Relaxed crystal structures

Rb3SbCl6 (Fm-3m), relaxed in r2SCAN+rVV10:
{"group": "Fm-3m", "cell": {"a": 11.298}, "sites": [["Sb", "4a", 0, 0, 0], ["Rb", "4b", 0.5, 0.5, 0.5], ["Rb", "8c", 0.25, 0.25, 0.25], ["Cl", "24e", 0.2328, 0, 0]]}

Rb2NaSbCl6 (I4/m), relaxed in r2SCAN+rVV10:
{"group": "I4/m", "cell": {"a": 7.33, "c": 10.827}, "sites": [["Rb", "4d", 0, 0.5, 0.25], ["Na", "2a", 0, 0, 0], ["Sb", "2b", 0, 0, 0.5], ["Cl", "4e", 0, 0, 0.2548], ["Cl", "8h", 0.1912, 0.3147, 0]]}

RbMgSbCl6 (F-43m), relaxed in r2SCAN+rVV10:
{"group": "F-43m", "cell": {"a": 10.238}, "sites": [["Sb", "4a", 0, 0, 0], ["Mg", "4b", 0.5, 0.5, 0.5], ["Rb", "4c", 0.25, 0.25, 0.25], ["Cl", "24f", 0.2567, 0, 0]]}

Rb2LiSbCl6 (P-3m1), relaxed in r2SCAN+rVV10:
{"group": "P-3m1", "cell": {"a": 7.121, "c": 6.263}, "sites": [["Sb", "1a", 0, 0, 0], ["Li", "1b", 0, 0, 0.5], ["Rb", "2d", "1/3", "2/3", 0.7393], ["Cl", "6i", 0.1685, 0.8315, 0.2591]]}
